Relaxed structures from a DFT study of these cases:
- MoCl5 adsorbed on a full inhibitor layer of pivalic acid (bound by tBuCOOH → C5H9O2* + ½ H2; 3.9 per nm²) on bare TiN(100)
- the reaction MoCl5 → MoCl4* + Cl* at a full inhibitor layer of pivalic acid (bound by tBuCOOH → C5H9O2* + ½ H2; 3.9 per nm²) on bare TiN(100)
- the reaction [C5H9O2]* + MoCl5 → Cl* + [C5H9O2]MoCl4* at a full inhibitor layer of pivalic acid (bound by tBuCOOH → C5H9O2* + ½ H2; 3.9 per nm²) on bare TiN(100)
- MoCl5 adsorbed on a full inhibitor layer of pivalic acid (bound by tBuCOOH → C5H9O2* + ½ H2; 3.9 per nm²), less one molecule per cell, on bare TiN(100)
- the reaction MoCl5 → MoCl4* + Cl* at a full inhibitor layer of pivalic acid (bound by tBuCOOH → C5H9O2* + ½ H2; 3.9 per nm²), less one molecule per cell, on bare TiN(100)
- the reaction [C5H9O2]* + MoCl5 → Cl* + [C5H9O2]MoCl4* at a full inhibitor layer of pivalic acid (bound by tBuCOOH → C5H9O2* + ½ H2; 3.9 per nm²), less one molecule per cell, on bare TiN(100)

They can include metastable forms and reference structures, such as a clean host or a free molecule. Learned potentials proposed many of the starting structures, and made any amorphous part.

A slab (C35H63N80O14Ti80), relaxed in r2SCAN+rVV10 with the first 80 atoms held:
272
Lattice="13.3585 0 0 0 13.3585 0 0 0 25" pbc="T T F"
N 0 0 6
N 6.679 0 6
Ti 4.676 0.668 6
Ti 11.355 0.668 6
N 2.672 1.336 6
N 9.351 1.336 6
Ti 0.668 2.004 6
Ti 7.347 2.004 6
N 5.343 2.672 6
N 12.023 2.672 6
Ti 3.34 3.34 6
Ti 10.019 3.34 6
N 1.336 4.008 6
N 8.015 4.008 6
Ti 6.011 4.676 6
Ti 12.691 4.676 6
N 4.008 5.343 6
N 10.687 5.343 6
Ti 2.004 6.011 6
Ti 8.683 6.011 6
N 0 6.679 6
N 6.679 6.679 6
Ti 4.676 7.347 6
Ti 11.355 7.347 6
N 2.672 8.015 6
N 9.351 8.015 6
Ti 0.668 8.683 6
Ti 7.347 8.683 6
N 5.343 9.351 6
N 12.023 9.351 6
Ti 3.34 10.019 6
Ti 10.019 10.019 6
N 1.336 10.687 6
N 8.015 10.687 6
Ti 6.011 11.355 6
Ti 12.691 11.355 6
N 4.008 12.023 6
N 10.687 12.023 6
Ti 2.004 12.691 6
Ti 8.683 12.691 6
Ti 0 0 8.112
Ti 6.679 0 8.112
N 4.676 0.668 8.112
N 11.355 0.668 8.112
Ti 2.672 1.336 8.112
Ti 9.351 1.336 8.112
N 0.668 2.004 8.112
N 7.347 2.004 8.112
Ti 5.343 2.672 8.112
Ti 12.023 2.672 8.112
N 3.34 3.34 8.112
N 10.019 3.34 8.112
Ti 1.336 4.008 8.112
Ti 8.015 4.008 8.112
N 6.011 4.676 8.112
N 12.691 4.676 8.112
Ti 4.008 5.343 8.112
Ti 10.687 5.343 8.112
N 2.004 6.011 8.112
N 8.683 6.011 8.112
Ti 0 6.679 8.112
Ti 6.679 6.679 8.112
N 4.676 7.347 8.112
N 11.355 7.347 8.112
Ti 2.672 8.015 8.112
Ti 9.351 8.015 8.112
N 0.668 8.683 8.112
N 7.347 8.683 8.112
Ti 5.343 9.351 8.112
Ti 12.023 9.351 8.112
N 3.34 10.019 8.112
N 10.019 10.019 8.112
Ti 1.336 10.687 8.112
Ti 8.015 10.687 8.112
N 6.011 11.355 8.112
N 12.691 11.355 8.112
Ti 4.008 12.023 8.112
Ti 10.687 12.023 8.112
N 2.004 12.691 8.112
N 8.683 12.691 8.112
N 13.356 0.004 10.236
Ti 11.333 0.65 10.217
Ti 4.685 0.686 10.236
N 9.344 1.339 10.25
Ti 0.695 2.026 10.227
N 12.019 2.673 10.235
Ti 3.334 3.321 10.225
Ti 9.993 3.355 10.226
Ti 6.032 4.649 10.238
Ti 12.678 4.693 10.223
N 4.011 5.338 10.233
Ti 1.978 5.998 10.222
Ti 8.678 5.999 10.228
N 6.685 6.675 10.247
Ti 11.378 7.347 10.244
Ti 4.699 7.354 10.202
N 2.67 8.01 10.219
N 9.363 8.02 10.244
Ti 0.648 8.688 10.225
Ti 7.346 8.691 10.205
N 5.342 9.356 10.243
Ti 3.33 10.017 10.218
Ti 10.045 10.046 10.242
N 8.027 10.686 10.24
Ti 6.025 11.35 10.217
Ti 12.693 11.335 10.237
N 4.011 12.026 10.238
Ti 2.002 12.696 10.221
Ti 8.678 12.69 10.217
N 6.679 -0.001 10.277
N 2.676 1.331 10.252
Ti 7.344 1.999 10.255
N 5.344 2.669 10.277
N 1.33 4.012 10.263
N 8.012 4.002 10.273
N 10.682 5.35 10.272
N -0.001 6.681 10.251
N 12.022 9.351 10.28
N 1.336 10.688 10.254
N 10.691 12.025 10.269
Ti 0.015 0.005 12.218
Ti 12.025 2.668 12.21
Ti 4.016 5.329 12.213
Ti 2.678 8.021 12.213
Ti 9.376 8.034 12.227
Ti 3.991 12.018 12.221
N 4.685 0.63 12.321
N 11.381 0.69 12.285
Ti 9.328 1.343 12.345
N 10.029 3.324 12.311
N 3.322 3.371 12.3
N 12.661 4.661 12.315
N 2.033 6.013 12.284
N 8.674 6.051 12.304
Ti 6.694 6.698 12.33
N 4.652 7.331 12.255
N 0.689 8.657 12.292
N 7.377 8.695 12.267
Ti 5.349 9.372 12.33
N 3.342 10.018 12.337
Ti 8.026 10.667 12.342
N 5.986 11.335 12.299
N 12.693 11.388 12.333
N 8.684 12.682 12.251
Ti 2.654 1.353 12.366
N 0.656 2.01 12.366
N 7.339 1.994 12.392
Ti 5.336 2.646 12.407
Ti 1.326 4.028 12.387
Ti 8.013 4.013 12.409
N 6.003 4.676 12.355
Ti 10.665 5.339 12.405
Ti 13.353 6.668 12.36
N 11.356 7.353 12.378
Ti 12.06 9.368 12.428
N 10.037 10.024 12.384
Ti 1.349 10.68 12.369
Ti 10.683 12.046 12.393
N 2.003 12.691 12.356
Ti 6.687 13.307 12.412
H 2.579 7.244 14.217
O 9.472 1.092 14.334
O 6.415 7.023 14.35
O 7.887 10.85 14.316
O 2.904 1.493 14.367
O 4.92 2.476 14.449
O 8.273 4.322 14.433
O 0.187 6.388 14.362
O 5.394 9.009 14.366
O 1.179 10.452 14.384
O 1.152 4.37 14.479
O 10.286 5.297 14.478
O 12.496 9.538 14.516
O 10.626 12.536 14.476
O 6.897 12.848 14.501
H 5.051 5.3 14.68
C 5.456 7.783 14.672
H 3.112 8.887 14.791
C 10.274 0.31 14.918
H 12.761 0.479 14.901
H 12.289 2.182 14.92
C 3.935 1.895 14.985
C 9.163 5.012 15.006
H 3.295 5.326 14.988
C 0.608 5.387 15.007
C 3 7.834 15.043
C 0.166 10.046 15.04
C 7.421 11.809 14.998
C 4.268 5.665 15.35
H 8.325 7.516 15.367
C 12.361 1.275 15.529
C 4.315 7.2 15.504
H 10.282 2.941 15.805
H 2.231 7.76 15.806
H 5.072 13.083 15.839
H 9.983 7.448 15.999
H 13.082 12.384 16.004
H 3.321 12.875 15.957
C 10.983 0.911 16.128
H 6.683 5.572 16.078
C 8.948 7.156 16.188
H 1.447 12.099 16.185
H 13.082 1.467 16.319
H 12.17 3.942 16.262
H 4.443 5.154 16.295
H 11.922 6.589 16.285
C 8.825 5.631 16.375
H 8.828 9.869 16.359
H 9.685 11.395 16.359
C 4.189 13.347 16.419
C 3.995 1.513 16.459
C 0.37 5.415 16.524
H 0.005 7.527 16.544
H 6.516 9.706 16.506
C 0.219 10.355 16.55
C 7.534 11.606 16.512
H 1.849 1.318 16.633
H 6.083 2.08 16.63
C 10.291 2.185 16.587
C 0.467 11.867 16.595
H 0.375 3.282 16.74
H 11.417 10.369 16.657
H 5.405 11.064 16.662
H 8.201 0.284 16.815
C 7.418 5.235 16.798
C 12.855 6.616 16.843
H 2.343 9.944 16.771
C 8.844 10.866 16.793
H 9.257 1.996 16.876
C 13.044 4.107 16.886
H 7.337 4.15 16.881
H 2.384 4.755 17.032
C 4.615 7.639 16.952
H 4.526 8.722 17.045
C 6.385 10.688 16.953
H 8.614 7.651 17.105
H 11.378 12.338 17.082
H 6.523 0.029 17.234
C 2.671 1.798 17.162
C 5.145 2.217 17.166
H 2.473 2.866 17.219
H 4.957 3.29 17.231
H 10.808 5.194 17.183
C 12.261 9.995 17.23
C 1.659 5.502 17.34
H 2.12 6.482 17.264
H 5.622 7.348 17.252
H 12.131 8.92 17.321
C 1.407 9.728 17.287
C 7.504 12.932 17.258
C 11.097 13.348 17.34
H 1.314 8.653 17.427
H 4.296 12.96 17.435
H 10.821 2.576 17.454
C 9.774 5.209 17.499
H 3.912 7.174 17.643
H 0.413 12.227 17.624
H 7.2 5.671 17.777
H 12.729 4.127 17.932
H 9.507 4.229 17.887
H 12.642 6.658 17.915
H 8.996 10.781 17.873
H 10.147 13.311 17.871
H 11.847 0.393 18.024
H 6.408 10.585 18.042
H 2.709 1.406 18.181
H 5.254 1.832 18.183
H 12.232 10.428 18.234
H 9.682 5.928 18.317
H 1.46 10.179 18.281
H 7.78 12.773 18.303
H 1.415 5.331 18.392

A slab (C35H63N80O14Ti80), relaxed in r2SCAN+rVV10 with the first 80 atoms held:
272
Lattice="13.3585 0 0 0 13.3585 0 0 0 25" pbc="T T F"
N 0 0 6
N 6.679 0 6
Ti 4.676 0.668 6
Ti 11.355 0.668 6
N 2.672 1.336 6
N 9.351 1.336 6
Ti 0.668 2.004 6
Ti 7.347 2.004 6
N 5.343 2.672 6
N 12.023 2.672 6
Ti 3.34 3.34 6
Ti 10.019 3.34 6
N 1.336 4.008 6
N 8.015 4.008 6
Ti 6.011 4.676 6
Ti 12.691 4.676 6
N 4.008 5.343 6
N 10.687 5.343 6
Ti 2.004 6.011 6
Ti 8.683 6.011 6
N 0 6.679 6
N 6.679 6.679 6
Ti 4.676 7.347 6
Ti 11.355 7.347 6
N 2.672 8.015 6
N 9.351 8.015 6
Ti 0.668 8.683 6
Ti 7.347 8.683 6
N 5.343 9.351 6
N 12.023 9.351 6
Ti 3.34 10.019 6
Ti 10.019 10.019 6
N 1.336 10.687 6
N 8.015 10.687 6
Ti 6.011 11.355 6
Ti 12.691 11.355 6
N 4.008 12.023 6
N 10.687 12.023 6
Ti 2.004 12.691 6
Ti 8.683 12.691 6
Ti 0 0 8.112
Ti 6.679 0 8.112
N 4.676 0.668 8.112
N 11.355 0.668 8.112
Ti 2.672 1.336 8.112
Ti 9.351 1.336 8.112
N 0.668 2.004 8.112
N 7.347 2.004 8.112
Ti 5.343 2.672 8.112
Ti 12.023 2.672 8.112
N 3.34 3.34 8.112
N 10.019 3.34 8.112
Ti 1.336 4.008 8.112
Ti 8.015 4.008 8.112
N 6.011 4.676 8.112
N 12.691 4.676 8.112
Ti 4.008 5.343 8.112
Ti 10.687 5.343 8.112
N 2.004 6.011 8.112
N 8.683 6.011 8.112
Ti 0 6.679 8.112
Ti 6.679 6.679 8.112
N 4.676 7.347 8.112
N 11.355 7.347 8.112
Ti 2.672 8.015 8.112
Ti 9.351 8.015 8.112
N 0.668 8.683 8.112
N 7.347 8.683 8.112
Ti 5.343 9.351 8.112
Ti 12.023 9.351 8.112
N 3.34 10.019 8.112
N 10.019 10.019 8.112
Ti 1.336 10.687 8.112
Ti 8.015 10.687 8.112
N 6.011 11.355 8.112
N 12.691 11.355 8.112
Ti 4.008 12.023 8.112
Ti 10.687 12.023 8.112
N 2.004 12.691 8.112
N 8.683 12.691 8.112
N 0 0.007 10.237
Ti 4.685 0.684 10.238
Ti 11.342 0.661 10.226
Ti 0.692 2.025 10.24
Ti 7.344 1.995 10.245
N 12.021 2.674 10.234
Ti 3.336 3.323 10.227
Ti 10.004 3.351 10.227
Ti 6.023 4.657 10.23
Ti 12.679 4.69 10.243
N 4.007 5.343 10.231
Ti 1.975 6.004 10.233
Ti 8.676 5.998 10.225
N 6.683 6.675 10.25
Ti 11.382 7.334 10.247
Ti 4.693 7.355 10.21
N 2.667 8.012 10.228
N 9.362 8.014 10.238
Ti 0.647 8.682 10.243
Ti 7.342 8.687 10.195
N 5.338 9.357 10.238
Ti 3.323 10.02 10.224
Ti 10.045 10.036 10.224
N 8.026 10.684 10.224
Ti 12.701 11.34 10.223
Ti 6.02 11.351 10.211
N 4.008 12.027 10.241
Ti 2.002 12.702 10.238
Ti 8.675 12.691 10.205
N 2.678 1.333 10.27
N 9.345 1.337 10.255
N 5.346 2.67 10.267
N 1.333 4.012 10.256
N 8.011 4 10.257
N 10.682 5.347 10.275
N -0.001 6.678 10.281
N 12.023 9.346 10.266
N 1.336 10.688 10.263
N 10.692 12.025 10.254
N 6.676 13.355 10.275
Ti 0.027 0.012 12.235
Ti 12.021 2.683 12.241
Ti 4.019 5.342 12.221
Ti 2.67 8.034 12.224
Ti 9.367 8.033 12.219
N 7.377 8.694 12.249
Ti 3.983 12.018 12.228
N 8.683 12.677 12.234
N 4.695 0.633 12.331
N 11.384 0.688 12.278
Ti 9.311 1.323 12.348
N 10.012 3.322 12.285
N 3.332 3.369 12.3
N 6.005 4.684 12.344
N 12.662 4.665 12.341
N 2.027 6.024 12.306
N 8.663 6.045 12.307
Ti 6.695 6.7 12.338
N 4.652 7.344 12.272
N 0.684 8.662 12.331
Ti 5.356 9.379 12.318
N 3.334 10.024 12.35
Ti 8.042 10.666 12.31
N 5.991 11.329 12.285
N 12.687 11.388 12.287
Ti 2.692 1.363 12.405
N 0.674 2.011 12.365
N 7.343 1.983 12.384
Ti 5.354 2.658 12.392
Ti 1.343 4.016 12.373
Ti 8.001 4.003 12.375
Ti 10.64 5.353 12.406
Ti 0.002 6.636 12.425
N 11.351 7.344 12.394
Ti 12.039 9.352 12.397
N 10.033 10.017 12.352
Ti 1.324 10.69 12.383
Ti 10.69 12.016 12.355
N 2.008 12.696 12.379
Ti 6.684 13.29 12.414
H 10.889 2.71 14.286
O 7.975 10.813 14.278
O 9.519 1.001 14.375
O 5.02 2.616 14.412
O 1.246 4.24 14.417
O 8.231 4.169 14.381
H 3.424 5.68 14.364
O 6.452 7.085 14.376
H 2.438 7.579 14.402
O 5.467 9.09 14.361
O 12.321 9.615 14.42
O 0.986 10.584 14.43
O 10.659 12.437 14.406
H 0.216 0.774 14.484
O 3.069 1.516 14.473
H 12.696 2.705 14.529
O 10.178 5.264 14.49
O 6.835 12.718 14.494
O 0.242 6.232 14.572
C 10.534 0.306 14.682
C 5.495 7.862 14.668
H 3.244 9.12 14.892
C 4.099 2 15.029
C 11.713 2.483 14.963
C 9.099 4.842 15.007
H 5.082 5.307 14.96
C 13.314 10.128 15.012
C 7.367 11.672 14.972
C 0.698 5.17 15.084
H 12.879 12.618 15.133
C 4.146 5.814 15.183
C 3.044 8.087 15.168
C 12.993 0.326 15.302
C 11.639 1.028 15.464
C 4.326 7.307 15.481
H 11.584 3.205 15.762
H 6.073 0.571 16.024
H 3.679 5.295 16.012
H 2.384 8.102 16.032
H 6.793 5.864 16.093
H 0.265 0.469 16.182
H 8.776 7.292 16.248
H 7.346 9.2 16.222
H 1.515 2.993 16.344
H 11.761 5.087 16.275
H 0.279 7.989 16.348
H 5.274 10.651 16.33
H 6.872 4.138 16.403
H 8.946 9.915 16.394
H 11.208 10.818 16.445
H 3.434 13.146 16.436
C 4.328 1.775 16.531
H 6.448 2.213 16.467
C 8.784 5.147 16.481
C 13.272 10.126 16.543
C 7.315 11.36 16.472
C 0.544 4.929 16.612
H 10.364 6.647 16.644
C 5.795 1.372 16.698
C 7.276 5.105 16.695
H 11.98 8.414 16.7
C 7.913 9.976 16.736
H 13.19 2.882 16.793
C 9.302 6.54 16.839
H 1.402 11.679 16.817
H 7.927 0.063 16.912
C 11.159 1.01 16.929
C 13.017 8.669 16.925
H 2.075 10.056 16.864
C 5.855 11.348 16.938
H 5.391 12.323 16.87
C 3.379 0.692 17.043
H 2.345 1.037 17.019
H 10.196 1.508 17.011
C 0.739 3.448 16.954
H 4.835 3.828 17.016
C 12.501 5.374 17.017
C 4.699 7.565 16.957
H 9.219 12.223 16.988
H 8.884 3.093 17.125
H 12.445 6.45 17.117
H 4.758 8.638 17.145
C 1.211 10.656 17.145
C 12.09 10.942 17.073
H 12.346 11.995 17.124
H 1.585 6.781 17.157
H 5.655 7.118 17.223
C 8.166 12.402 17.209
H 3.136 3.428 17.325
H 10.44 3.921 17.275
H 11.044 13.355 17.304
C 4.151 3.053 17.354
C 9.367 4.041 17.368
H 2.536 5.322 17.452
C 1.535 5.741 17.46
H 11.877 1.53 17.566
H 3.93 7.146 17.607
H 5.97 1.066 17.733
H 7.056 5.276 17.753
H 7.889 9.774 17.811
H 9.111 6.746 17.895
H 1.001 3.347 18.011
H 12.247 4.932 17.984
H 13.199 8.522 17.992
H 5.811 11.02 17.98
H 3.632 0.435 18.075
H 11.853 10.607 18.087
H 1.129 10.654 18.235
H 8.023 12.304 18.288
H 4.394 2.823 18.395
H 9.144 4.274 18.413
H 1.182 5.716 18.495

A slab (C35Cl5H63MoN80O14Ti80, net moment 2.3 μB), relaxed in r2SCAN+rVV10 with the first 80 atoms held:
278
Lattice="13.3585 0 0 0 13.3585 0 0 0 30" pbc="T T F"
N 0 0 6
N 6.679 0 6
Ti 4.676 0.668 6
Ti 11.355 0.668 6
N 2.672 1.336 6
N 9.351 1.336 6
Ti 0.668 2.004 6
Ti 7.347 2.004 6
N 5.343 2.672 6
N 12.023 2.672 6
Ti 3.34 3.34 6
Ti 10.019 3.34 6
N 1.336 4.008 6
N 8.015 4.008 6
Ti 6.011 4.676 6
Ti 12.691 4.676 6
N 4.008 5.343 6
N 10.687 5.343 6
Ti 2.004 6.011 6
Ti 8.683 6.011 6
N 0 6.679 6
N 6.679 6.679 6
Ti 4.676 7.347 6
Ti 11.355 7.347 6
N 2.672 8.015 6
N 9.351 8.015 6
Ti 0.668 8.683 6
Ti 7.347 8.683 6
N 5.343 9.351 6
N 12.023 9.351 6
Ti 3.34 10.019 6
Ti 10.019 10.019 6
N 1.336 10.687 6
N 8.015 10.687 6
Ti 6.011 11.355 6
Ti 12.691 11.355 6
N 4.008 12.023 6
N 10.687 12.023 6
Ti 2.004 12.691 6
Ti 8.683 12.691 6
Ti 0 0 8.112
Ti 6.679 0 8.112
N 4.676 0.668 8.112
N 11.355 0.668 8.112
Ti 2.672 1.336 8.112
Ti 9.351 1.336 8.112
N 0.668 2.004 8.112
N 7.347 2.004 8.112
Ti 5.343 2.672 8.112
Ti 12.023 2.672 8.112
N 3.34 3.34 8.112
N 10.019 3.34 8.112
Ti 1.336 4.008 8.112
Ti 8.015 4.008 8.112
N 6.011 4.676 8.112
N 12.691 4.676 8.112
Ti 4.008 5.343 8.112
Ti 10.687 5.343 8.112
N 2.004 6.011 8.112
N 8.683 6.011 8.112
Ti 0 6.679 8.112
Ti 6.679 6.679 8.112
N 4.676 7.347 8.112
N 11.355 7.347 8.112
Ti 2.672 8.015 8.112
Ti 9.351 8.015 8.112
N 0.668 8.683 8.112
N 7.347 8.683 8.112
Ti 5.343 9.351 8.112
Ti 12.023 9.351 8.112
N 3.34 10.019 8.112
N 10.019 10.019 8.112
Ti 1.336 10.687 8.112
Ti 8.015 10.687 8.112
N 6.011 11.355 8.112
N 12.691 11.355 8.112
Ti 4.008 12.023 8.112
Ti 10.687 12.023 8.112
N 2.004 12.691 8.112
N 8.683 12.691 8.112
N 0.004 0.006 10.24
Ti 4.675 0.663 10.244
Ti 11.33 0.656 10.215
N 9.342 1.341 10.247
Ti 0.697 2.03 10.237
Ti 7.34 2.002 10.249
N 12.021 2.674 10.238
Ti 3.338 3.318 10.242
Ti 9.998 3.357 10.226
Ti 6.027 4.651 10.235
Ti 12.682 4.693 10.227
N 4.01 5.335 10.231
Ti 1.979 5.984 10.221
Ti 8.675 5.996 10.224
N 6.685 6.675 10.245
N 13.357 6.681 10.247
Ti 4.697 7.348 10.2
Ti 11.372 7.348 10.237
N 2.671 8.012 10.217
N 9.361 8.02 10.242
Ti 0.642 8.684 10.213
Ti 7.349 8.695 10.204
N 5.344 9.355 10.242
Ti 3.339 10.04 10.205
Ti 10.047 10.048 10.237
N 1.334 10.688 10.249
N 8.022 10.688 10.247
Ti 12.688 11.341 10.232
Ti 6.003 11.361 10.219
Ti 2.027 12.694 10.22
Ti 8.68 12.686 10.219
N 6.679 0 10.276
N 2.676 1.333 10.268
N 5.342 2.662 10.284
N 1.332 4.008 10.274
N 8.011 4.002 10.273
N 10.683 5.35 10.27
N 12.02 9.352 10.273
N 4.01 12.025 10.258
N 10.69 12.028 10.272
Ti 0.014 0.008 12.218
Ti 12.028 2.669 12.22
Ti 4.017 5.327 12.221
N 4.647 7.332 12.244
Ti 2.674 8.012 12.201
Ti 9.372 8.031 12.226
N 8.691 12.684 12.247
N 4.691 0.634 12.298
N 11.382 0.696 12.28
Ti 9.326 1.354 12.344
N 10.029 3.331 12.31
N 3.324 3.366 12.327
N 12.662 4.667 12.325
N 2.031 6.017 12.283
N 8.672 6.053 12.295
Ti 6.693 6.691 12.33
N 0.681 8.652 12.264
N 7.38 8.692 12.265
Ti 5.355 9.367 12.332
N 3.334 9.994 12.279
N 6 11.329 12.27
N 12.691 11.391 12.324
N 1.989 12.69 12.328
Ti 2.663 1.352 12.407
N 0.661 2.009 12.382
N 7.34 1.997 12.387
Ti 5.349 2.643 12.434
Ti 1.317 4.04 12.418
Ti 8.014 4.021 12.415
N 6.002 4.669 12.353
Ti 10.667 5.343 12.408
Ti 13.35 6.678 12.361
N 11.354 7.357 12.369
Ti 12.045 9.367 12.421
N 10.032 10.029 12.383
Ti 1.34 10.672 12.356
Ti 8.033 10.665 12.361
Ti 3.988 12.001 12.444
Ti 10.685 12.061 12.404
Ti 6.687 13.311 12.424
O 9.472 1.139 14.317
O 0.213 6.473 14.341
O 6.377 6.962 14.327
H 2.5 7.435 14.262
O 5.446 8.987 14.329
O 1.144 10.366 14.308
O 7.85 10.878 14.319
O 2.962 1.453 14.404
O 4.981 2.413 14.449
O 8.275 4.36 14.427
O 6.936 12.911 14.441
O 1.115 4.444 14.539
O 10.282 5.344 14.461
H 3.431 5.52 14.452
O 12.43 9.553 14.488
O 10.657 12.61 14.485
C 5.449 7.765 14.644
Cl 3.969 11.809 14.716
H 3.199 9.022 14.823
C 10.292 0.385 14.917
H 12.795 0.714 14.883
H 12.195 2.381 14.906
C 3.973 1.901 15.027
C 9.156 5.068 14.995
C 0.602 5.49 15.04
C 0.117 10.053 14.989
C 7.41 11.871 14.98
H 5.075 5.221 15.086
C 3.012 7.978 15.07
C 4.134 5.731 15.274
H 8.267 7.557 15.258
C 12.332 1.475 15.508
C 4.29 7.242 15.476
H 12.907 12.409 15.676
H 10.218 3.036 15.788
H 1.31 12.243 15.769
H 9.905 7.566 15.948
H 2.272 7.962 15.864
C 10.979 1.029 16.117
H 3.664 5.269 16.138
H 6.664 5.534 16.097
H 11.894 6.816 16.101
C 8.875 7.242 16.106
H 13.037 1.72 16.299
H 2.396 3.452 16.328
H 12.118 4.116 16.325
C 8.809 5.718 16.345
H 9.674 11.501 16.338
C 0.368 12.027 16.275
C 0.193 10.508 16.448
H 13.331 7.736 16.465
H 6.397 9.893 16.492
H 8.801 9.985 16.462
C 7.519 11.737 16.496
C 3.902 1.897 16.557
C 10.246 2.284 16.572
C 0.304 5.617 16.551
H 2.348 10.216 16.608
H 1.752 1.86 16.67
C 12.775 6.843 16.737
H 11.399 10.433 16.665
H 8.324 0.357 16.799
H 6.023 2.297 16.796
C 7.434 5.264 16.808
C 8.83 11.014 16.817
H 3.004 13.288 16.765
H 6.582 0.289 16.89
H 9.219 2.072 16.869
C 2.563 2.548 16.908
H 0.29 3.501 16.949
H 5.022 3.734 16.881
H 7.42 4.181 16.931
C 4.653 7.615 16.931
H 5.394 11.296 16.854
H 4.753 13.27 16.921
C 12.957 4.336 16.978
H 8.492 7.749 16.996
C 6.375 10.852 17.007
C 3.859 0.484 17.145
H 4.578 8.694 17.067
H 11.41 12.471 17.086
C 7.489 13.111 17.146
C 5.067 2.681 17.152
H 10.815 5.477 17.152
H 5.665 7.303 17.185
C 1.443 10.021 17.181
C 12.291 10.18 17.235
C 11.136 0.125 17.338
H 2.022 6.75 17.288
H 0.36 12.515 17.25
H 10.773 2.689 17.435
H 2.22 4.997 17.446
C 9.788 5.387 17.471
C 1.507 5.813 17.479
H 1.393 8.975 17.479
H 12.233 9.125 17.487
H 3.968 7.134 17.629
H 7.211 5.717 17.777
H 12.478 6.924 17.785
H 10.202 0.092 17.898
H 9.618 4.388 17.863
H 8.99 11.01 17.897
H 11.904 0.536 17.999
H 2.53 2.775 17.976
H 12.587 4.444 18
H 1.517 10.626 18.092
H 6.52 10.682 18.077
H 3.762 0.571 18.23
H 5.04 2.603 18.24
H 12.289 10.741 18.173
H 7.549 13.016 18.232
H 9.624 6.097 18.285
H 1.123 5.869 18.5
Cl 3.932 10.183 19.727
Cl 1.05 12.398 20.172
Cl 0.646 8.42 20.305
Mo 1.869 10.318 20.643
Cl 2.183 10.33 22.865
